Relaxed structures from a DFT study of Si on Ga's site at the Ga core of the 90° Shockley partial in GaAs (F-43m)

They can include metastable forms and reference structures, such as a clean host or a free molecule. Learned potentials proposed many of the starting structures, and made any amorphous part.

The defect in the dipole's cell (As288Ga287Si, charge -1), relaxed in r2SCAN:
576
Lattice="19.6274 -19.6999 0.0151 21.968 19.6999 -0.0305 0 0 16.0337" pbc="T T T"
Ga 22.715 -15.992 0.012
As 22.618 -13.535 0.01
Ga 17.992 -12.711 0.012
Ga 24.898 -12.672 0.004
As 10.977 -10.256 0.016
As 17.965 -10.248 0.011
As 24.875 -10.231 0.006
Ga 20.286 -9.432 0.011
As 20.325 -6.973 0.014
As 27.2 -6.984 0.009
Ga 29.508 -6.197 0.025
Ga 8.59 -6.122 0.014
Ga 15.697 -6.148 0.007
Ga 22.646 -6.147 0.014
As 8.492 -3.663 0.016
As 15.829 -3.685 0.008
As 22.773 -3.689 0.018
As 29.556 -3.748 0.02
Ga 3.807 -2.866 0.012
Ga 18.197 -2.872 0.016
Ga 25.104 -2.861 0.021
As 18.548 -0.427 0.019
Ga 1.106 0.417 0.02
Ga 20.88 0.421 0.017
As 35.436 2.813 -0.011
As 21.151 2.871 0.013
As 14.353 2.971 0.016
Ga 16.666 3.738 0.015
Ga 23.49 3.702 0.016
Ga 37.742 3.7 -0.018
As 30.599 6.107 0.011
As 16.697 6.172 0.011
As 23.587 6.16 0.008
Ga 19 6.984 0.005
Ga 25.921 6.97 0.011
Ga 32.937 6.951 -0.009
As 12.129 9.416 -0.005
As 19.017 9.431 0.001
As 25.947 9.434 0
Ga 14.436 10.187 0.008
Ga 21.317 10.262 -0.005
Ga 28.273 10.256 0.006
As 14.415 12.612 0.027
As 21.277 12.716 -0.014
As 28.243 12.723 -0.009
Ga 23.579 13.543 -0.015
As 23.472 15.998 -0.026
As 3.449 -0.414 0.078
Ga 7.931 0.411 0.064
Ga 30.593 3.62 0.05
Ga 31.87 -3.027 0.15
Si 13.939 0.652 0.285
As 32.423 -0.638 0.551
Ga 11.643 0.614 1.297
As 12.218 -3.579 1.848
As 34.692 -0.62 1.756
Ga 12.169 -6.067 1.942
As 10.972 2.93 1.885
As 16.973 -16.821 2.008
Ga 19.274 -15.985 2.015
As 19.164 -13.53 2.014
As 26.04 -13.499 1.993
Ga 14.466 -12.747 2.014
Ga 21.469 -12.709 2.013
As 14.464 -10.262 2.009
As 21.439 -10.253 2.013
As 28.301 -10.25 1.996
Ga 30.607 -9.489 2.011
Ga 9.813 -9.398 2.026
Ga 16.796 -9.432 2.018
Ga 23.742 -9.42 2.014
As 30.597 -7.066 2.025
As 16.839 -6.96 2.024
As 23.777 -6.969 2.017
As 9.821 -6.902 2.014
Ga 19.18 -6.151 2.021
Ga 26.086 -6.148 2.016
As 5.021 -3.67 2.025
As 19.312 -3.691 2.03
As 26.199 -3.696 2.025
Ga 35.115 -3.028 1.977
Ga 21.658 -2.856 2.023
Ga 28.522 -2.897 2.048
Ga 14.645 -2.818 1.965
As 15.188 -0.362 2.03
As 21.995 -0.41 2.017
As 28.841 -0.445 2.027
Ga 17.512 0.437 2.025
Ga 24.377 0.415 1.998
Ga 39.274 0.423 1.969
As 4.234 2.875 2
As 17.729 2.882 2.024
As 24.65 2.868 2.008
Ga 34.149 3.57 1.993
Ga 20.04 3.708 2.018
Ga 27.033 3.652 2.027
Ga 6.484 3.762 1.965
Ga 13.204 3.823 2.008
As 27.093 6.129 2.008
As 34.102 6.075 1.987
As 13.273 6.236 2.002
As 20.131 6.159 2.01
Ga 29.441 6.933 2.034
Ga 8.695 7.022 1.951
Ga 15.578 6.988 2.018
Ga 22.444 6.988 2.01
As 15.58 9.417 2.021
As 22.472 9.446 2.002
As 29.461 9.426 2.008
Ga 17.869 10.243 2.005
Ga 24.788 10.271 2.002
As 17.828 12.688 1.995
As 24.759 12.733 1.993
Ga 20.112 13.525 1.99
Ga 27.076 13.568 1.998
As 20.004 15.976 1.973
Ga 22.281 16.817 1.975
As 21.964 19.274 1.982
Ga 32.903 -6.34 2.063
As 32.896 -3.94 2.131
Ga 7.338 -2.791 2.062
Ga 4.647 0.427 2.063
As 31.716 2.798 2.086
As 7.036 -0.336 2.197
Ga 31.157 0.401 2.313
As 11.765 -0.367 3.616
Ga 11.178 -2.763 3.911
As 38.102 -0.431 3.922
Ga 35.707 0.391 3.857
Ga 9.853 3.801 3.935
As 9.845 6.231 3.94
As 20.435 -16.821 4.017
Ga 22.724 -15.988 4.022
As 15.67 -13.549 4.013
As 22.616 -13.536 4.017
Ga 17.989 -12.718 4.016
Ga 24.905 -12.706 4.012
As 10.978 -10.266 4.023
As 17.967 -10.256 4.017
As 24.869 -10.26 4.015
Ga 13.298 -9.393 4.004
Ga 20.287 -9.436 4.017
Ga 27.164 -9.447 4.006
As 20.33 -6.978 4.019
As 27.171 -7.015 4.02
As 13.317 -6.899 3.983
Ga 29.469 -6.241 4.026
Ga 15.667 -6.097 4.014
Ga 22.647 -6.143 4.02
Ga 8.668 -6.007 4.026
As 36.235 -3.768 4.012
As 22.777 -3.691 4.022
As 15.76 -3.617 4.023
As 8.692 -3.495 4.029
Ga 3.78 -2.876 4.016
Ga 25.103 -2.858 4.034
Ga 18.154 -2.849 4.021
As 3.446 -0.419 4.016
As 25.429 -0.417 4.028
Ga 1.126 0.423 3.995
Ga 20.852 0.42 4.027
As 35.403 2.841 3.984
As 14.291 2.884 3.981
As 21.158 2.87 4.017
As 7.571 2.999 3.991
Ga 16.59 3.696 4.022
Ga 23.501 3.696 4.015
Ga 37.733 3.687 3.975
As 16.685 6.144 4.02
As 23.598 6.161 4.008
Ga 32.935 6.935 4.002
Ga 12.134 7.019 4.008
Ga 18.987 6.967 4.014
Ga 25.933 6.982 4.007
As 12.128 9.443 4.01
As 19.011 9.416 4.006
As 25.969 9.455 4
Ga 14.438 10.2 4.035
Ga 21.31 10.252 4.005
Ga 28.301 10.295 4.006
As 21.27 12.707 3.995
As 28.303 12.783 3.995
Ga 16.681 13.487 4.005
Ga 23.57 13.533 3.993
As 23.454 15.987 3.982
Ga 18.849 16.818 3.972
As 29.514 -3.828 4.052
Ga 31.796 -3.031 4.111
As 18.49 -0.405 4.076
Ga 27.802 0.343 4.121
Ga 14.034 0.425 4.064
As 28.162 2.813 4.051
Ga 30.57 3.585 4.11
As 30.598 6.084 4.059
As 14.417 12.622 4.058
Ga 8.061 0.609 4.285
As 31.561 -0.68 4.383
Ga 10.302 0.606 5.311
As 34.862 -0.475 5.941
Ga 39.26 0.414 5.935
As 10.943 2.921 5.91
As 16.953 -16.827 6.014
Ga 19.261 -15.995 6.02
As 19.156 -13.536 6.023
As 26.042 -13.497 6.027
Ga 14.494 -12.714 6.015
Ga 21.464 -12.715 6.023
As 21.432 -10.258 6.024
As 28.31 -10.253 6.004
As 14.476 -10.24 6.005
Ga 30.609 -9.464 6.028
Ga 9.812 -9.401 6.026
Ga 16.803 -9.419 6.014
Ga 23.734 -9.424 6.017
As 16.84 -6.953 6.008
As 23.766 -6.974 6.026
As 30.602 -7.039 6.034
As 9.822 -6.906 6.026
Ga 19.178 -6.15 6.017
Ga 26.074 -6.153 6.025
Ga 12.165 -6.057 6.006
As 4.998 -3.7 6.011
As 19.303 -3.695 6.015
As 26.18 -3.711 6.04
As 12.219 -3.565 6.005
Ga 21.645 -2.864 6.018
Ga 35.087 -2.934 6.006
Ga 7.301 -2.811 6.014
Ga 28.466 -2.82 6.022
As 21.953 -0.417 6.021
Ga 24.284 0.421 6.011
As 4.231 2.882 6.013
As 17.699 2.864 6.025
As 24.625 2.872 6.024
Ga 13.227 3.727 5.993
Ga 20.021 3.688 6.017
Ga 26.995 3.689 6.03
Ga 34.206 3.661 6.024
Ga 6.493 3.764 6.02
As 20.127 6.146 6.016
As 34.144 6.134 6.005
As 13.257 6.17 5.999
As 27.075 6.156 6.019
Ga 8.707 7.011 5.964
Ga 15.557 6.965 6.024
Ga 22.442 6.974 6.011
Ga 29.422 6.958 6.038
As 15.576 9.402 6.035
As 22.47 9.433 6.006
As 29.454 9.442 6.016
Ga 17.869 10.227 6.01
Ga 24.785 10.256 6.004
As 17.837 12.67 6
As 24.75 12.715 5.995
Ga 20.114 13.531 5.997
Ga 27.064 13.544 5.993
As 20.008 15.986 5.982
Ga 22.287 16.827 5.987
As 21.989 19.287 5.972
Ga 32.899 -6.271 6.075
As 32.873 -3.849 6.123
Ga 14.626 -2.78 6.063
As 29.015 -0.464 6.061
As 6.75 -0.4 6.092
Ga 4.47 0.419 6.053
Ga 17.316 0.423 6.083
As 31.887 2.776 6.114
As 14.924 -0.331 6.202
Ga 32.569 0.377 6.27
As 10.2 -0.388 7.622
Ga 10.805 -2.776 7.912
Ga 27.667 0.351 7.883
Ga 35.959 0.388 7.901
Ga 9.865 3.777 7.926
As 20.429 -16.823 8.026
Ga 22.717 -15.991 8.027
As 15.673 -13.533 8.024
As 22.62 -13.534 8.026
Ga 17.99 -12.706 8.028
Ga 24.901 -12.672 8.02
As 10.971 -10.265 8.033
As 17.958 -10.242 8.026
As 24.876 -10.23 8.021
Ga 13.301 -9.425 8.012
Ga 20.279 -9.431 8.027
Ga 27.18 -9.427 8.008
As 20.309 -6.975 8.031
As 27.2 -6.985 8.023
As 13.344 -6.946 7.99
Ga 22.627 -6.151 8.028
Ga 29.504 -6.188 8.037
Ga 8.59 -6.12 8.031
Ga 15.69 -6.139 8.022
As 36.235 -3.794 7.992
As 8.498 -3.662 8.032
As 15.817 -3.68 8.021
As 22.736 -3.699 8.034
As 29.545 -3.745 8.027
Ga 3.81 -2.865 8.028
Ga 18.179 -2.871 8.027
Ga 25.052 -2.862 8.021
As 18.515 -0.427 8.029
As 25.315 -0.42 8.04
As 38.253 -0.438 7.982
Ga 1.118 0.419 8.039
Ga 20.84 0.419 8.017
As 28.129 2.811 8.023
As 35.44 2.821 8.01
As 7.625 2.883 7.999
As 21.142 2.867 8.026
As 14.363 3.001 8.02
Ga 23.481 3.698 8.024
Ga 37.745 3.707 8
Ga 16.645 3.755 8.027
As 30.588 6.069 8.03
As 9.839 6.209 7.963
As 16.714 6.186 8.026
As 23.584 6.157 8.022
Ga 32.92 6.937 8.006
Ga 12.134 6.992 7.998
Ga 19.009 6.993 8.02
Ga 25.916 6.973 8.024
As 12.131 9.418 8.004
As 19.025 9.438 8.017
As 25.945 9.436 8.015
Ga 14.43 10.211 8.037
Ga 21.323 10.264 8.01
Ga 28.272 10.255 8.021
As 21.282 12.718 8.001
As 28.243 12.722 8.006
Ga 16.687 13.469 8
Ga 23.583 13.543 8.001
As 23.476 15.998 7.99
Ga 18.853 16.797 7.993
As 3.458 -0.413 8.095
Ga 7.911 0.403 8.069
Ga 30.54 3.561 8.07
As 14.405 12.644 8.066
Ga 31.85 -3.015 8.177
Ga 13.884 0.624 8.301
As 32.376 -0.623 8.615
Ga 11.636 0.612 9.311
As 34.676 -0.608 9.729
As 12.229 -3.571 9.869
As 10.964 2.931 9.911
As 16.981 -16.817 10.023
Ga 19.281 -15.982 10.031
As 19.165 -13.528 10.028
As 26.043 -13.502 10.008
Ga 14.457 -12.753 10.029
Ga 21.47 -12.71 10.028
As 14.456 -10.266 10.024
As 21.434 -10.256 10.027
As 28.304 -10.254 10.009
Ga 30.616 -9.505 10.024
Ga 9.81 -9.398 10.041
Ga 16.787 -9.43 10.036
Ga 23.737 -9.426 10.028
As 30.605 -7.083 10.025
As 16.824 -6.957 10.046
As 23.764 -6.977 10.029
As 9.822 -6.902 10.03
Ga 19.163 -6.153 10.039
Ga 26.072 -6.163 10.023
Ga 12.168 -6.056 9.959
As 5.024 -3.67 10.04
As 26.157 -3.712 10.021
Ga 35.096 -3.017 9.998
Ga 21.622 -2.862 10.04
Ga 28.466 -2.912 10.027
Ga 14.667 -2.809 10.006
As 28.693 -0.455 9.954
Ga 24.22 0.43 10.028
Ga 39.301 0.431 9.993
As 4.234 2.874 10.016
As 17.718 2.865 10.029
As 24.618 2.872 10.033
Ga 34.134 3.556 10.007
Ga 20.025 3.697 10.033
Ga 27.001 3.672 10.027
Ga 6.484 3.759 9.977
Ga 13.203 3.826 9.987
As 27.077 6.143 10.031
As 34.089 6.063 10.003
As 13.269 6.24 10.023
As 20.131 6.152 10.025
Ga 29.433 6.927 10.041
Ga 8.699 7.019 9.963
Ga 15.576 6.986 10.027
Ga 22.442 6.985 10.025
As 15.583 9.417 10.035
As 22.473 9.443 10.018
As 29.459 9.422 10.023
Ga 17.873 10.241 10.021
Ga 24.788 10.271 10.018
As 17.835 12.685 10.014
As 24.76 12.732 10.009
Ga 20.119 13.522 10.007
Ga 27.077 13.568 10.013
As 20.014 15.973 9.993
Ga 22.29 16.816 9.994
As 21.983 19.274 10.006
Ga 32.89 -6.296 10.11
As 19.282 -3.693 10.051
Ga 7.341 -2.792 10.077
As 15.199 -0.4 10.107
As 21.884 -0.411 10.057
Ga 4.651 0.427 10.082
Ga 17.489 0.412 10.061
As 31.686 2.747 10.118
As 32.85 -3.871 10.202
As 7.036 -0.338 10.214
Ga 30.971 0.364 10.356
As 11.74 -0.366 11.644
Ga 11.175 -2.758 11.927
As 38.093 -0.431 11.92
Ga 35.701 0.4 11.851
Ga 9.846 3.809 11.934
As 20.438 -16.822 12.034
Ga 22.727 -15.992 12.039
As 15.669 -13.546 12.027
As 22.614 -13.541 12.033
Ga 17.99 -12.719 12.03
Ga 24.904 -12.716 12.027
As 10.974 -10.269 12.038
As 17.964 -10.257 12.031
As 24.861 -10.272 12.029
Ga 27.157 -9.471 12.019
Ga 13.295 -9.396 12.021
Ga 20.284 -9.439 12.032
As 20.321 -6.982 12.034
As 27.154 -7.042 12.027
As 13.314 -6.903 12
Ga 29.465 -6.328 12.027
Ga 22.638 -6.152 12.032
Ga 8.667 -6.007 12.04
As 29.447 -3.918 12.014
As 36.234 -3.765 12.02
As 22.753 -3.698 12.034
As 8.692 -3.497 12.046
Ga 3.786 -2.876 12.033
Ga 25.073 -2.873 12.027
As 3.459 -0.419 12.041
As 25.326 -0.42 12.025
Ga 1.138 0.423 12.019
Ga 27.644 0.382 11.957
As 35.41 2.847 11.992
As 14.285 2.877 11.979
As 21.147 2.871 12.04
As 7.566 3 12.008
Ga 16.585 3.686 12.021
Ga 23.485 3.707 12.034
Ga 37.743 3.692 11.986
As 16.685 6.134 12.027
As 9.842 6.236 11.961
As 23.592 6.169 12.031
Ga 32.931 6.932 12.017
Ga 12.136 7.008 12.029
Ga 18.987 6.961 12.026
Ga 25.926 6.992 12.028
As 12.13 9.434 12.033
As 19.013 9.411 12.021
As 25.966 9.462 12.021
Ga 14.439 10.192 12.045
Ga 21.312 10.249 12.021
Ga 28.299 10.296 12.019
As 21.274 12.704 12.012
As 28.303 12.783 12.011
Ga 16.686 13.486 12.02
Ga 23.574 13.532 12.011
As 23.461 15.986 12.001
Ga 18.851 16.817 11.983
Ga 15.664 -6.102 12.052
As 15.752 -3.623 12.072
Ga 18.143 -2.853 12.057
As 18.473 -0.407 12.126
Ga 14.017 0.418 12.079
Ga 20.821 0.424 12.089
As 28.138 2.819 12.052
Ga 30.564 3.591 12.121
As 30.589 6.086 12.073
As 14.424 12.616 12.071
Ga 31.665 -3.05 12.205
Ga 8.056 0.611 12.303
As 31.139 -0.645 12.685
Ga 10.295 0.603 13.326
As 28.88 -0.618 13.813
As 34.801 -0.475 13.902
Ga 39.244 0.415 13.945
As 10.922 2.921 13.92
As 16.953 -16.827 14.027
Ga 19.263 -15.997 14.035
As 19.155 -13.539 14.038
As 26.039 -13.499 14.046
Ga 14.499 -12.711 14.032
Ga 21.462 -12.72 14.039
As 21.427 -10.264 14.039
As 28.306 -10.255 14.024
As 14.479 -10.239 14.021
Ga 30.609 -9.478 14.049
Ga 9.812 -9.402 14.042
Ga 16.808 -9.425 14.035
Ga 23.73 -9.437 14.033
As 16.848 -6.962 14.032
As 23.755 -6.989 14.038
As 9.819 -6.908 14.042
Ga 19.185 -6.154 14.04
Ga 26.063 -6.193 14.037
Ga 12.164 -6.069 14.024
As 4.998 -3.7 14.03
As 19.314 -3.698 14.039
As 26.13 -3.748 14.04
As 12.203 -3.577 14.024
Ga 28.437 -3.02 14.01
Ga 21.657 -2.864 14.046
Ga 35.075 -2.938 14.004
Ga 7.3 -2.813 14.029
As 4.231 2.88 14.033
As 17.7 2.873 14.037
As 24.621 2.88 14.042
Ga 13.206 3.699 13.979
Ga 20.027 3.695 14.04
Ga 26.985 3.689 14.033
Ga 34.224 3.672 14.037
Ga 6.492 3.763 14.037
As 13.259 6.147 14.027
As 34.149 6.142 14.019
As 20.123 6.15 14.035
As 27.076 6.156 14.036
Ga 15.558 6.948 14.03
Ga 8.702 7.01 13.982
Ga 22.439 6.979 14.034
As 15.578 9.383 14.042
As 22.469 9.436 14.027
As 29.452 9.447 14.031
Ga 17.869 10.22 14.023
Ga 24.785 10.259 14.025
As 17.839 12.665 14.013
As 24.75 12.717 14.016
Ga 20.116 13.528 14.011
Ga 27.065 13.544 14.01
As 20.01 15.985 13.993
Ga 22.288 16.826 14
As 21.977 19.286 13.982
As 30.601 -7.053 14.055
Ga 32.9 -6.295 14.081
As 32.867 -3.868 14.131
Ga 14.599 -2.799 14.112
As 6.765 -0.399 14.124
As 21.98 -0.417 14.057
Ga 4.48 0.418 14.081
Ga 17.331 0.441 14.131
Ga 24.308 0.432 14.052
As 31.901 2.808 14.125
Ga 29.42 6.968 14.05
As 14.897 -0.311 14.275
Ga 32.541 0.407 14.359
As 10.231 -0.389 15.64
Ga 10.798 -2.788 15.929
Ga 35.903 0.362 15.912
Ga 9.863 3.785 15.938
As 20.426 -16.823 16.043
As 15.674 -13.537 16.041
Ga 13.309 -9.424 16.03
Ga 27.179 -9.427 16.028
As 13.349 -6.948 16.007
As 36.233 -3.792 15.991
As 25.51 -0.42 15.991
As 38.219 -0.438 15.98
Ga 27.917 0.402 15.994
As 7.627 2.886 16.02
As 28.189 2.851 16.013
As 9.835 6.213 15.984
Ga 12.13 6.989 16.017
Ga 16.686 13.468 16.009
Ga 18.85 16.8 15.998
